Relaxed crystal structures

CsScI3 (P63/mmc), relaxed in r2SCAN:
{"group": "P6_3/mmc", "cell": {"a": 8.484, "c": 6.708}, "sites": [["Cs", "2c", "1/3", "2/3", 0.25], ["Sc", "2a", 0, 0, 0], ["I", "6h", 0.8326, 0.6652, 0.25]]}

ScSbS3 (Pnma), relaxed in r2SCAN:
{"group": "Pnma", "cell": {"a": 7.248, "b": 9.555, "c": 6.425}, "sites": [["Sb", "4c", 0.026, 0.25, 0.4817], ["Sc", "4a", 0, 0, 0], ["S", "4c", 0.4453, 0.25, 0.6432], ["S", "8d", 0.1835, 0.5624, 0.6644]]}

CsScTe3 (Cmcm), relaxed in r2SCAN:
{"group": "Cmcm", "cell": {"a": 4.511, "b": 18.524, "c": 9.277}, "sites": [["Cs", "4c", 0.5, 0.2479, 0.25], ["Sc", "4a", 0, 0, 0], ["Te", "4c", 0, 0.0861, 0.25], ["Te", "8f", 0.5, 0.9023, 0.0977]]}

CsScTe3 (P21/c), relaxed in r2SCAN:
{"group": "P2_1/c", "cell": {"a": 8.592, "b": 12.484, "c": 7.496, "beta": 98.26}, "sites": [["Cs", "4e", 0.2403, 0.9205, 0.2103], ["Sc", "4e", 0.3396, 0.2497, -0.0265], ["Te", "4e", 0.5507, 0.1488, 0.2592], ["Te", "4e", 0.2384, 0.421, 0.2063], ["Te", "4e", 1.0787, 0.2202, 0.1827]]}

CsScS3 (P21/c), relaxed in r2SCAN:
{"group": "P2_1/c", "cell": {"a": 8.078, "b": 11.502, "c": 6.725, "beta": 98.39}, "sites": [["Cs", "4e", 0.2373, 0.9154, 0.2098], ["Sc", "4e", 0.3368, 0.2496, 0.971], ["S", "4e", 0.5218, 0.1576, 0.2542], ["S", "4e", 0.208, 0.3962, 0.1983], ["S", "4e", 0.089, 0.233, 0.1787]]}

CsScTe3 (P21/c), no spin, relaxed in r2SCAN:
{"group": "P2_1/c", "cell": {"a": 9.426, "b": 12.386, "c": 6.688, "beta": 100.92}, "sites": [["Cs", "4e", 0.4928, 0.8796, 0.7302], ["Sc", "4e", -0.0133, 0.1751, 0.1333], ["Te", "4e", 0.1815, 0.1599, 0.5398], ["Te", "4e", 0.2121, 0.836, 0.2409], ["Te", "4e", 0.1795, 1.0237, 0.8958]]}

TlScTe3 (P21/c), relaxed in r2SCAN:
{"group": "P2_1/c", "cell": {"a": 8.338, "b": 11.485, "c": 7.529, "beta": 103.14}, "sites": [["Tl", "4e", 0.258, 0.8992, 0.2487], ["Sc", "4e", 0.307, 0.2466, 0.9746], ["Te", "4e", 0.5355, 0.1489, 0.286], ["Te", "4e", 0.2005, 0.4294, 0.1921], ["Te", "4e", 0.0345, 0.21, 0.1599]]}
